Relaxed structures: Cmcm NaAlF4(010) on Pm-3m BaSnO3(110)

4 cells of NaAlF4(010) on 3 of BaSnO3(110), with [100] along [1-11]; the film is strained by −1.0% and −3.2% in the plane and +1.6% along its normal. The learned potential PET-MAD placed the film on the substrate, for up to three pairs of terminations. DFT then relaxed up to 6 Å on each side of the interface, with the rest of the substrate held and the rest of the film rigid, and the same atoms of each slab alone.

The interface (24 Al, 21 Ba, 96 F, 24 Na, 63 O and 21 Sn atoms), relaxed in r2SCAN+rVV10:
249
Lattice="4.1233 5.8312 0 -8.2465 5.8312 0 0 0 56" pbc="T T F"
O -6.184 4.471 6.918
O -2.061 4.47 6.918
O 2.063 4.471 6.918
Ba -4.122 5.684 7.927
Ba 0.001 5.684 7.927
Ba -4.122 11.515 7.927
O 0.001 2.621 8.07
O -4.122 8.452 8.07
O 0.001 8.452 8.07
Sn -2.06 2.974 8.167
Sn 2.063 2.974 8.167
Sn -2.06 8.805 8.167
O -6.185 7.136 9.366
O -2.061 7.136 9.366
O 2.062 7.136 9.366
O -2.065 4.23 9.739
O 2.058 4.23 9.739
O -2.065 10.061 9.739
O -0.001 0.017 10.997
Ba -0.002 2.889 11.048
Sn -6.185 5.826 11.002
O -4.124 5.848 10.997
Sn -2.062 5.826 11.002
O -0.001 5.848 10.997
Sn 2.061 5.826 11.002
Ba -4.126 8.72 11.048
Ba -0.003 8.72 11.048
O -2.062 1.458 12.47
O -6.185 4.373 12.47
O -2.062 4.373 12.47
O 2.062 4.373 12.47
O -6.185 7.289 12.47
O -2.062 7.289 12.47
Ba 0 0 13.928
O -4.123 2.916 13.928
Sn -2.062 2.916 13.928
O 0 2.916 13.928
Sn 2.062 2.916 13.928
Ba -4.123 5.831 13.928
Ba 0 5.831 13.928
O -4.123 8.747 13.928
Sn -2.062 8.747 13.928
O -2.062 1.458 15.386
O -6.185 4.373 15.386
O -2.062 4.373 15.386
O 2.062 4.373 15.386
O -6.185 7.289 15.386
O -2.062 7.289 15.386
O 0 0 16.844
Ba -4.123 2.916 16.844
Ba 0 2.916 16.844
Sn -6.185 5.831 16.844
O -4.123 5.831 16.844
Sn -2.062 5.831 16.844
O 0 5.831 16.844
Sn 2.062 5.831 16.844
Ba -4.123 8.747 16.844
O -2.062 1.458 18.302
O -6.185 4.373 18.302
O -2.062 4.373 18.302
O 2.062 4.373 18.302
O -6.185 7.289 18.302
O -2.062 7.289 18.302
Ba 0 0 19.759
O -4.123 2.916 19.759
Sn -2.062 2.916 19.759
O 0 2.916 19.759
Sn 2.062 2.916 19.759
Ba -4.123 5.831 19.759
Ba 0 5.831 19.759
O -4.123 8.747 19.759
Sn -2.062 8.747 19.759
O -2.062 1.458 21.217
O -6.185 4.373 21.217
O -2.062 4.373 21.217
O 2.062 4.373 21.217
O -6.185 7.289 21.217
O -2.062 7.289 21.217
Ba -4.132 2.926 22.639
Ba 0.028 2.887 22.624
O -4.125 5.822 22.614
Ba -4.153 8.702 22.629
O -0.01 0.015 22.654
Sn -6.175 5.835 22.704
Sn -2.074 5.822 22.69
Sn 2.064 5.836 22.68
O 0.01 5.885 22.675
O -1.927 4.237 23.951
O 2.042 4.261 23.961
O -2.184 10.096 23.982
O -6.309 7.232 24.235
O -1.996 7.153 24.261
O 2.117 7.166 24.336
Sn -2.108 8.751 25.445
Sn -2.078 2.998 25.494
Sn 2.092 3.01 25.534
O -4.167 8.347 25.606
O -0.006 8.576 25.596
Ba -0.012 5.762 25.708
Ba -4.049 11.592 25.699
O 0.043 2.679 25.857
O 2.124 4.592 26.714
Ba -4.177 5.615 26.831
O -1.978 4.374 26.86
O -2.188 10.024 26.885
Na -0.404 3.277 28.284
Na 2.123 5.68 28.731
F -0.077 5.632 28.757
F 0.009 1.022 28.886
F -2.391 2.077 28.909
F -4.572 7.98 28.948
Na -2.349 9.054 28.887
F -4.169 3.961 29.001
F -2.367 6.65 28.995
F -6.108 5.57 29.09
F 1.548 3.596 29.276
F -4.272 10.347 29.873
Al -3.198 3.031 30.112
F -1.918 4.354 30.077
Al -1.128 6.001 30.091
Na -4.232 6.026 30.165
Al -7.37 6.055 30.177
Al -5.38 8.873 30.215
F -0.42 7.651 30.337
F -6.31 7.411 30.769
F -0.291 0.726 31.444
F 0 5.32 31.368
F -4.048 8.262 31.38
F -2.267 2.3 31.474
F -4.102 4.018 31.469
F -6.466 5.047 31.478
F -2.288 6.453 31.502
F 2.196 3.947 31.619
F -0.091 3.059 32.583
Al -1.177 1.617 32.749
Al 0.921 4.553 32.745
F -4.429 6.113 32.655
F -2.013 8.771 32.685
Al -5.295 4.516 32.758
F 1.868 6.047 32.84
Al -3.204 7.445 32.76
F -0.162 0.912 34.03
F -2.166 2.33 34.024
F -4.285 3.828 34.03
F 1.9 3.828 34.03
F -6.289 5.245 34.024
F -0.104 5.245 34.024
F -2.224 6.744 34.03
F -4.227 8.161 34.024
Na -2.194 4.536 34.43
Na -6.317 7.451 34.43
Na -0.132 7.451 34.43
Na -4.255 10.367 34.43
Na -1.165 1.62 35.995
Na -5.288 4.535 35.995
Na 0.896 4.535 35.995
Na -3.227 7.451 35.995
F 0.928 2.328 36.402
F -1.196 3.828 36.396
F -3.196 5.244 36.402
F 2.989 5.244 36.402
F -5.319 6.743 36.396
F 0.866 6.743 36.396
F -1.134 8.159 36.402
F -3.258 9.659 36.396
F -3.226 3.077 37.725
Al -2.194 4.534 37.676
F -7.349 5.993 37.725
F -1.164 5.993 37.725
Al -6.317 7.449 37.676
Al -0.132 7.449 37.676
F -5.287 8.908 37.725
Al -4.255 10.365 37.676
F 0.904 2.343 38.971
F -1.158 3.804 38.959
F -3.22 5.259 38.971
F 2.965 5.259 38.971
F -5.281 6.72 38.959
F 0.904 6.72 38.959
F -1.158 8.175 38.971
F -3.219 9.635 38.959
F -1.162 1.619 40.205
F -5.285 4.534 40.205
F 0.9 4.534 40.205
F -3.224 7.45 40.205
Al -0.132 3.076 40.253
Al -4.255 5.992 40.253
Al 1.93 5.992 40.253
Al -2.193 8.908 40.253
F 0.869 2.37 41.533
F -1.135 3.787 41.527
F -3.254 5.286 41.533
F 2.93 5.286 41.533
F -5.258 6.703 41.527
F 0.927 6.703 41.527
F -1.193 8.201 41.533
F -3.196 9.619 41.527
Na -3.225 3.078 41.933
Na -7.348 5.993 41.933
Na -1.163 5.994 41.933
Na -5.286 8.909 41.933
Na -0.134 3.078 43.498
Na -4.258 5.993 43.498
Na 1.927 5.993 43.498
Na -2.196 8.909 43.498
F -0.103 0.87 43.905
F -2.227 2.37 43.899
F -4.226 3.786 43.905
F 1.958 3.786 43.905
F -6.35 5.285 43.899
F -0.165 5.285 43.899
F -2.165 6.702 43.905
F -4.288 8.201 43.899
Al -3.222 3.075 45.177
F -2.196 4.536 45.229
Al -7.345 5.991 45.177
Al -1.161 5.991 45.177
F -6.32 7.452 45.229
F -0.135 7.452 45.229
Al -5.284 8.906 45.177
F -4.258 10.368 45.229
F -2.171 2.334 46.445
F -6.294 5.249 46.445
F -0.109 5.249 46.445
F -4.232 8.165 46.445
F -0.111 0.875 46.494
F -4.234 3.791 46.494
F 1.95 3.791 46.494
F -2.173 6.707 46.494
F -0.128 3.074 47.703
F -4.251 5.99 47.703
F 1.933 5.99 47.703
F -2.19 8.905 47.703
Al -1.165 1.621 47.785
Al -5.288 4.536 47.785
Al 0.896 4.536 47.785
Al -3.227 7.452 47.785
F -0.17 0.919 49.044
F -2.199 2.353 48.991
F -4.293 3.834 49.044
F 1.891 3.834 49.044
F -6.322 5.269 48.991
F -0.137 5.269 48.991
F -2.232 6.75 49.044
F -4.261 8.184 48.991
Na -2.212 4.549 49.077
Na -6.336 7.465 49.077
Na -0.151 7.465 49.077
Na -4.274 10.38 49.077

The strained slab of Cmcm NaAlF4(010) alone (24 Al, 96 F and 24 Na atoms), relaxed in r2SCAN+rVV10:
144
Lattice="4.1233 5.8312 0 -8.2465 5.8312 0 0 0 33.6" pbc="T T F"
Na 0.025 2.974 6.716
Na -4.1 5.889 6.717
Na 1.738 6.136 6.677
Na -2.386 9.05 6.678
F -0.245 0.723 6.803
F -2.118 2.557 6.772
F -4.369 3.638 6.804
F 2.055 3.979 6.806
F -0.297 5.134 6.77
F -6.243 5.471 6.772
F -2.069 6.893 6.806
F -4.422 8.05 6.77
Al -3.231 3.089 8.014
Al -7.354 6.004 8.014
Al -1.169 6.005 8.014
Al -5.292 8.92 8.014
F -2.497 4.757 8.094
F 0.162 7.251 8.083
F -6.618 7.671 8.092
F -3.961 10.166 8.082
F -0.236 0.712 9.337
F -2.073 2.529 9.306
F -4.361 3.629 9.335
F 2.07 3.973 9.336
F -0.253 5.099 9.304
F -6.198 5.443 9.307
F -2.051 6.887 9.339
F -4.378 8.013 9.304
F 0.017 2.978 10.53
F -4.107 5.894 10.531
F 1.768 6.114 10.526
F -2.355 9.028 10.526
Al -1.167 1.628 10.597
Al -5.29 4.544 10.597
Al 0.896 4.545 10.597
Al -3.227 7.46 10.597
F -0.168 0.922 11.876
F -2.172 2.339 11.871
F -4.292 3.838 11.876
F 1.893 3.838 11.876
F -6.295 5.255 11.871
F -0.111 5.255 11.871
F -2.23 6.753 11.876
F -4.234 8.171 11.871
Na -2.2 4.545 12.276
Na -6.323 7.461 12.276
Na -0.139 7.461 12.276
Na -4.262 10.377 12.276
Na -1.172 1.629 13.841
Na -5.295 4.545 13.841
Na 0.89 4.545 13.841
Na -3.233 7.461 13.841
F 0.921 2.338 14.248
F -1.202 3.837 14.242
F -3.202 5.253 14.248
F 2.983 5.253 14.248
F -5.326 6.753 14.242
F 0.859 6.753 14.242
F -1.14 8.169 14.248
F -3.264 9.669 14.242
Al -2.2 4.543 15.523
Al -6.324 7.459 15.523
Al -0.139 7.459 15.523
Al -4.262 10.375 15.523
F -3.232 3.087 15.571
F -7.356 6.002 15.571
F -1.171 6.003 15.571
F -5.294 8.918 15.571
F 0.897 2.353 16.817
F -1.164 3.814 16.806
F -3.226 5.269 16.817
F 2.959 5.269 16.817
F -5.287 6.729 16.806
F 0.898 6.729 16.806
F -1.164 8.184 16.817
F -3.226 9.645 16.806
F -1.168 1.628 18.051
Al -0.138 3.086 18.1
F -5.292 4.544 18.051
F 0.893 4.544 18.051
Al -4.261 6.002 18.1
Al 1.923 6.002 18.1
F -3.23 7.46 18.051
Al -2.2 8.917 18.1
F 0.862 2.38 19.379
F -1.141 3.797 19.374
F -3.261 5.296 19.379
F 2.924 5.296 19.379
F -5.265 6.713 19.374
F 0.92 6.713 19.374
F -1.199 8.211 19.379
F -3.203 9.628 19.374
Na -3.231 3.088 19.779
Na -7.354 6.003 19.779
Na -1.169 6.003 19.779
Na -5.293 8.919 19.779
Na -0.141 3.087 21.345
Na -4.264 6.003 21.345
Na 1.921 6.003 21.345
Na -2.203 8.918 21.345
F -2.233 2.38 21.745
F -6.356 5.295 21.745
F -0.172 5.295 21.745
F -4.295 8.211 21.745
F -0.11 0.88 21.751
F -4.233 3.796 21.751
F 1.952 3.796 21.751
F -2.171 6.711 21.751
Al -3.229 3.085 23.023
Al -7.352 6.001 23.023
Al -1.167 6.001 23.023
Al -5.29 8.916 23.023
F -2.203 4.546 23.075
F -6.326 7.462 23.075
F -0.141 7.462 23.075
F -4.264 10.377 23.075
F -0.118 0.885 24.34
F -2.177 2.343 24.292
F -4.241 3.801 24.34
F 1.944 3.801 24.34
F -6.3 5.259 24.292
F -0.116 5.259 24.292
F -2.179 6.716 24.34
F -4.239 8.175 24.292
F -0.135 3.084 25.549
F -4.258 5.999 25.549
F 1.927 5.999 25.549
F -2.196 8.915 25.549
Al -1.172 1.631 25.631
Al -5.295 4.546 25.631
Al 0.89 4.546 25.631
Al -3.233 7.462 25.631
F -2.205 2.363 26.837
F -6.329 5.278 26.837
F -0.144 5.278 26.837
F -4.267 8.194 26.837
F -0.177 0.929 26.891
F -4.3 3.844 26.891
F 1.885 3.844 26.891
Na -2.219 4.559 26.923
F -2.238 6.76 26.891
Na -6.342 7.474 26.923
Na -0.157 7.474 26.923
Na -4.281 10.39 26.923
